Relaxed structures from a DFT study of CH4 adsorbed on Si-terminated tetragonal MoSi2(112)

They can include metastable forms and reference structures, such as a clean host or a free molecule. Learned potentials proposed many of the starting structures, and made any amorphous part.

A slab (CH4Mo24Si60), relaxed in rev-vdW-DF2 with the first 48 atoms held:
89
Lattice="12.8556 0 0 -3.222 9.6417 0 0 0 25" pbc="T T F"
Si 3.178 3.18 6
Si 9.606 3.18 6
Si -0.039 6.394 6
Si 6.389 6.394 6
Si 3.172 9.608 6
Si 9.6 9.608 6
Si 5.609 2.397 6.673
Si 12.036 2.397 6.673
Si 2.392 5.611 6.673
Si 8.82 5.611 6.673
Si -0.825 8.825 6.673
Si 5.603 8.825 6.673
Mo 1.581 1.583 7.321
Mo 8.009 1.583 7.321
Mo 4.793 4.797 7.321
Mo 11.22 4.797 7.321
Mo 1.576 8.011 7.321
Mo 8.004 8.011 7.321
Si 3.982 0.769 7.968
Si 10.41 0.769 7.968
Si 0.765 3.983 7.968
Si 7.193 3.983 7.968
Si 3.977 7.197 7.968
Si 10.404 7.197 7.968
Si 3.196 3.199 8.641
Si 9.624 3.199 8.641
Si -0.02 6.413 8.641
Si 6.407 6.413 8.641
Si 3.191 9.627 8.641
Si 9.619 9.627 8.641
Mo 5.597 2.385 9.289
Mo 12.024 2.385 9.289
Mo 2.38 5.599 9.289
Mo 8.808 5.599 9.289
Mo -0.836 8.813 9.289
Mo 5.591 8.813 9.289
Si 1.57 1.571 9.937
Si 7.997 1.571 9.937
Si 4.781 4.785 9.937
Si 11.209 4.785 9.937
Si 1.564 7.999 9.937
Si 7.992 7.999 9.937
Si 4 0.787 10.609
Si 10.428 0.787 10.609
Si 0.784 4.001 10.609
Si 7.212 4.001 10.609
Si 3.995 7.215 10.609
Si 10.423 7.215 10.609
Mo 3.189 3.19 11.262
Mo 9.617 3.189 11.261
Mo -0.028 6.404 11.262
Mo 6.4 6.404 11.26
Mo 3.183 9.617 11.261
Mo 9.611 9.617 11.262
Si 5.609 2.404 11.85
Si 12.036 2.404 11.851
Si 2.393 5.617 11.851
Si 8.821 5.617 11.851
Si -0.824 8.831 11.851
Si 5.603 8.831 11.852
Si 1.591 1.573 12.732
Si 8.019 1.572 12.732
Si 4.802 4.787 12.735
Si 11.229 4.786 12.733
Si 1.586 8 12.731
Si 8.014 8.001 12.729
Mo 4.024 0.808 13.167
Mo 10.452 0.808 13.167
Mo 0.808 4.022 13.166
Mo 7.236 4.022 13.164
Mo -2.409 7.236 13.167
Mo 4.019 7.237 13.165
Si 3.221 3.157 13.861
Si 9.648 3.157 13.858
Si 0.003 6.369 13.859
Si 6.433 6.37 13.854
Si 3.215 9.583 13.859
Si 9.643 9.583 13.859
Si -0.618 2.312 14.328
Si 5.81 2.313 14.328
Si 2.587 5.531 14.329
Si 9.013 5.531 14.33
Si -0.624 8.741 14.328
Si 5.805 8.738 14.331
H 4.983 5.308 16.65
H 6.466 4.514 17.262
H 6.329 6.3 17.294
C 5.779 5.357 17.405
H 5.336 5.308 18.407

A slab (CH4Mo24Si60), relaxed in rev-vdW-DF2 with the first 48 atoms held:
89
Lattice="12.8556 0 0 -3.222 9.6417 0 0 0 25" pbc="T T F"
Si 3.178 3.18 6
Si 9.606 3.18 6
Si -0.039 6.394 6
Si 6.389 6.394 6
Si 3.172 9.608 6
Si 9.6 9.608 6
Si 5.609 2.397 6.673
Si 12.036 2.397 6.673
Si 2.392 5.611 6.673
Si 8.82 5.611 6.673
Si -0.825 8.825 6.673
Si 5.603 8.825 6.673
Mo 1.581 1.583 7.321
Mo 8.009 1.583 7.321
Mo 4.793 4.797 7.321
Mo 11.22 4.797 7.321
Mo 1.576 8.011 7.321
Mo 8.004 8.011 7.321
Si 3.982 0.769 7.968
Si 10.41 0.769 7.968
Si 0.765 3.983 7.968
Si 7.193 3.983 7.968
Si 3.977 7.197 7.968
Si 10.404 7.197 7.968
Si 3.196 3.199 8.641
Si 9.624 3.199 8.641
Si -0.02 6.413 8.641
Si 6.407 6.413 8.641
Si 3.191 9.627 8.641
Si 9.619 9.627 8.641
Mo 5.597 2.385 9.289
Mo 12.024 2.385 9.289
Mo 2.38 5.599 9.289
Mo 8.808 5.599 9.289
Mo -0.836 8.813 9.289
Mo 5.591 8.813 9.289
Si 1.57 1.571 9.937
Si 7.997 1.571 9.937
Si 4.781 4.785 9.937
Si 11.209 4.785 9.937
Si 1.564 7.999 9.937
Si 7.992 7.999 9.937
Si 4 0.787 10.609
Si 10.428 0.787 10.609
Si 0.784 4.001 10.609
Si 7.212 4.001 10.609
Si 3.995 7.215 10.609
Si 10.423 7.215 10.609
Mo 3.189 3.19 11.262
Mo 9.616 3.19 11.261
Mo -0.028 6.403 11.261
Mo 6.4 6.404 11.262
Mo 3.183 9.617 11.262
Mo 9.611 9.617 11.26
Si 5.604 8.831 11.85
Si 5.609 2.404 11.851
Si 12.036 2.404 11.851
Si 2.392 5.617 11.851
Si 8.82 5.618 11.851
Si -0.823 8.83 11.851
Si 1.591 1.573 12.729
Si 8.018 1.572 12.73
Si 4.802 4.787 12.732
Si 11.23 4.786 12.732
Si 1.585 8 12.733
Si 8.014 8 12.734
Mo 4.024 0.808 13.167
Mo 10.452 0.809 13.165
Mo 0.807 4.022 13.167
Mo 7.235 4.022 13.167
Mo -2.408 7.236 13.164
Mo 4.019 7.236 13.166
Si 3.22 3.155 13.859
Si 9.648 3.154 13.858
Si 0.004 6.37 13.858
Si 6.432 6.37 13.861
Si 3.214 9.583 13.859
Si 9.644 9.583 13.855
Si -0.616 2.309 14.331
Si 5.809 2.313 14.328
Si 2.594 5.526 14.328
Si 9.025 5.523 14.327
Si -0.63 8.743 14.331
Si 5.801 8.743 14.327
H 8.43 8.011 16.574
H 9.712 9.009 17.325
H 8.026 9.614 17.263
C 8.654 8.723 17.379
H 8.452 8.254 18.35

A slab (CH4Mo24Si60), relaxed in rev-vdW-DF2 with the first 48 atoms held:
89
Lattice="12.8556 0 0 -3.222 9.6417 0 0 0 25" pbc="T T F"
Si 3.178 3.18 6
Si 9.606 3.18 6
Si -0.039 6.394 6
Si 6.389 6.394 6
Si 3.172 9.608 6
Si 9.6 9.608 6
Si 5.609 2.397 6.673
Si 12.036 2.397 6.673
Si 2.392 5.611 6.673
Si 8.82 5.611 6.673
Si -0.825 8.825 6.673
Si 5.603 8.825 6.673
Mo 1.581 1.583 7.321
Mo 8.009 1.583 7.321
Mo 4.793 4.797 7.321
Mo 11.22 4.797 7.321
Mo 1.576 8.011 7.321
Mo 8.004 8.011 7.321
Si 3.982 0.769 7.968
Si 10.41 0.769 7.968
Si 0.765 3.983 7.968
Si 7.193 3.983 7.968
Si 3.977 7.197 7.968
Si 10.404 7.197 7.968
Si 3.196 3.199 8.641
Si 9.624 3.199 8.641
Si -0.02 6.413 8.641
Si 6.407 6.413 8.641
Si 3.191 9.627 8.641
Si 9.619 9.627 8.641
Mo 5.597 2.385 9.289
Mo 12.024 2.385 9.289
Mo 2.38 5.599 9.289
Mo 8.808 5.599 9.289
Mo -0.836 8.813 9.289
Mo 5.591 8.813 9.289
Si 1.57 1.571 9.937
Si 7.997 1.571 9.937
Si 4.781 4.785 9.937
Si 11.209 4.785 9.937
Si 1.564 7.999 9.937
Si 7.992 7.999 9.937
Si 4 0.787 10.609
Si 10.428 0.787 10.609
Si 0.784 4.001 10.609
Si 7.212 4.001 10.609
Si 3.995 7.215 10.609
Si 10.423 7.215 10.609
Mo 3.189 3.189 11.261
Mo 9.616 3.189 11.262
Mo -0.028 6.404 11.261
Mo 6.4 6.404 11.262
Mo 3.183 9.617 11.262
Mo 9.611 9.617 11.261
Si 12.036 2.404 11.849
Si 8.821 5.617 11.85
Si 5.609 2.404 11.851
Si 2.393 5.617 11.851
Si -0.824 8.831 11.851
Si 5.603 8.832 11.851
Si 1.592 1.572 12.731
Si 8.019 1.573 12.732
Si 4.801 4.786 12.733
Si 11.23 4.786 12.736
Si 1.586 8.001 12.73
Si 8.013 8 12.73
Mo 4.024 0.808 13.167
Mo 10.452 0.808 13.167
Mo 0.808 4.022 13.164
Mo 7.235 4.022 13.166
Mo -2.409 7.236 13.165
Mo 4.018 7.236 13.167
Si 3.221 3.156 13.858
Si 9.649 3.157 13.86
Si 0.006 6.369 13.856
Si 6.431 6.369 13.859
Si 3.215 9.583 13.859
Si 9.643 9.581 13.859
Si -0.613 2.31 14.325
Si 5.811 2.312 14.328
Si 2.589 5.528 14.331
Si 9.015 5.531 14.326
Si -0.622 8.738 14.33
Si 5.804 8.741 14.328
H -1.509 5.522 16.604
H 0.034 4.906 17.275
H 11.413 3.9 17.358
C -1.055 4.925 17.406
H -1.304 5.368 18.378

A slab (CH4Mo24Si60), relaxed in rev-vdW-DF2 with the first 48 atoms held:
89
Lattice="12.8556 0 0 -3.222 9.6417 0 0 0 25" pbc="T T F"
Si 3.178 3.18 6
Si 9.606 3.18 6
Si -0.039 6.394 6
Si 6.389 6.394 6
Si 3.172 9.608 6
Si 9.6 9.608 6
Si 5.609 2.397 6.673
Si 12.036 2.397 6.673
Si 2.392 5.611 6.673
Si 8.82 5.611 6.673
Si -0.825 8.825 6.673
Si 5.603 8.825 6.673
Mo 1.581 1.583 7.321
Mo 8.009 1.583 7.321
Mo 4.793 4.797 7.321
Mo 11.22 4.797 7.321
Mo 1.576 8.011 7.321
Mo 8.004 8.011 7.321
Si 3.982 0.769 7.968
Si 10.41 0.769 7.968
Si 0.765 3.983 7.968
Si 7.193 3.983 7.968
Si 3.977 7.197 7.968
Si 10.404 7.197 7.968
Si 3.196 3.199 8.641
Si 9.624 3.199 8.641
Si -0.02 6.413 8.641
Si 6.407 6.413 8.641
Si 3.191 9.627 8.641
Si 9.619 9.627 8.641
Mo 5.597 2.385 9.289
Mo 12.024 2.385 9.289
Mo 2.38 5.599 9.289
Mo 8.808 5.599 9.289
Mo -0.836 8.813 9.289
Mo 5.591 8.813 9.289
Si 1.57 1.571 9.937
Si 7.997 1.571 9.937
Si 4.781 4.785 9.937
Si 11.209 4.785 9.937
Si 1.564 7.999 9.937
Si 7.992 7.999 9.937
Si 4 0.787 10.609
Si 10.428 0.787 10.609
Si 0.784 4.001 10.609
Si 7.212 4.001 10.609
Si 3.995 7.215 10.609
Si 10.423 7.215 10.609
Mo 3.189 3.19 11.262
Mo 9.616 3.19 11.261
Mo -0.028 6.403 11.261
Mo 6.4 6.404 11.262
Mo 3.183 9.617 11.262
Mo 9.611 9.617 11.26
Si 5.604 8.831 11.85
Si 5.609 2.404 11.851
Si 12.037 2.404 11.851
Si 2.392 5.617 11.851
Si 8.82 5.618 11.851
Si -0.824 8.831 11.851
Si 1.591 1.573 12.729
Si 8.018 1.572 12.73
Si 4.802 4.786 12.732
Si 11.23 4.786 12.732
Si 1.585 8 12.733
Si 8.014 8 12.735
Mo 4.024 0.808 13.167
Mo 10.452 0.809 13.165
Mo 0.807 4.022 13.167
Mo 7.235 4.022 13.167
Mo -2.408 7.236 13.165
Mo 4.019 7.236 13.166
Si 3.22 3.155 13.859
Si 9.648 3.154 13.859
Si 0.004 6.37 13.858
Si 6.433 6.37 13.861
Si 3.214 9.583 13.859
Si 9.644 9.583 13.855
Si -0.617 2.309 14.33
Si 5.809 2.313 14.328
Si 2.594 5.526 14.328
Si 9.024 5.523 14.328
Si -0.63 8.743 14.331
Si 5.8 8.744 14.326
H 8.482 8.021 16.599
H 7.914 9.6 17.225
C 8.616 8.774 17.387
H 9.645 9.154 17.354
H 8.427 8.317 18.366

A slab (CH4Mo24Si60), relaxed in rev-vdW-DF2 with the first 48 atoms held:
89
Lattice="12.8556 0 0 -3.222 9.6417 0 0 0 25" pbc="T T F"
Si 3.178 3.18 6
Si 9.606 3.18 6
Si -0.039 6.394 6
Si 6.389 6.394 6
Si 3.172 9.608 6
Si 9.6 9.608 6
Si 5.609 2.397 6.673
Si 12.036 2.397 6.673
Si 2.392 5.611 6.673
Si 8.82 5.611 6.673
Si -0.825 8.825 6.673
Si 5.603 8.825 6.673
Mo 1.581 1.583 7.321
Mo 8.009 1.583 7.321
Mo 4.793 4.797 7.321
Mo 11.22 4.797 7.321
Mo 1.576 8.011 7.321
Mo 8.004 8.011 7.321
Si 3.982 0.769 7.968
Si 10.41 0.769 7.968
Si 0.765 3.983 7.968
Si 7.193 3.983 7.968
Si 3.977 7.197 7.968
Si 10.404 7.197 7.968
Si 3.196 3.199 8.641
Si 9.624 3.199 8.641
Si -0.02 6.413 8.641
Si 6.407 6.413 8.641
Si 3.191 9.627 8.641
Si 9.619 9.627 8.641
Mo 5.597 2.385 9.289
Mo 12.024 2.385 9.289
Mo 2.38 5.599 9.289
Mo 8.808 5.599 9.289
Mo -0.836 8.813 9.289
Mo 5.591 8.813 9.289
Si 1.57 1.571 9.937
Si 7.997 1.571 9.937
Si 4.781 4.785 9.937
Si 11.209 4.785 9.937
Si 1.564 7.999 9.937
Si 7.992 7.999 9.937
Si 4 0.787 10.609
Si 10.428 0.787 10.609
Si 0.784 4.001 10.609
Si 7.212 4.001 10.609
Si 3.995 7.215 10.609
Si 10.423 7.215 10.609
Mo 3.189 3.19 11.262
Mo 9.616 3.19 11.261
Mo -0.028 6.403 11.261
Mo 6.4 6.404 11.262
Mo 3.183 9.617 11.262
Mo 9.611 9.617 11.26
Si 5.604 8.831 11.85
Si 5.609 2.404 11.851
Si 12.037 2.404 11.851
Si 2.392 5.618 11.851
Si 8.82 5.618 11.851
Si -0.824 8.831 11.851
Si 1.591 1.573 12.729
Si 8.018 1.572 12.73
Si 4.802 4.786 12.732
Si 11.23 4.786 12.732
Si 1.585 8 12.733
Si 8.014 8 12.734
Mo 4.024 0.808 13.167
Mo 10.452 0.809 13.165
Mo 0.807 4.022 13.167
Mo 7.235 4.022 13.167
Mo -2.408 7.236 13.165
Mo 4.019 7.236 13.166
Si 3.22 3.155 13.859
Si 9.649 3.153 13.859
Si 0.004 6.37 13.858
Si 6.433 6.37 13.861
Si 3.214 9.583 13.859
Si 9.644 9.583 13.856
Si -0.616 2.309 14.331
Si 5.809 2.313 14.328
Si 2.594 5.526 14.328
Si 9.025 5.522 14.327
Si -0.629 8.743 14.331
Si 5.8 8.744 14.326
H 8.394 7.99 16.603
H 7.967 9.619 17.212
H 9.652 9.022 17.348
C 8.594 8.735 17.384
H 8.364 8.307 18.367
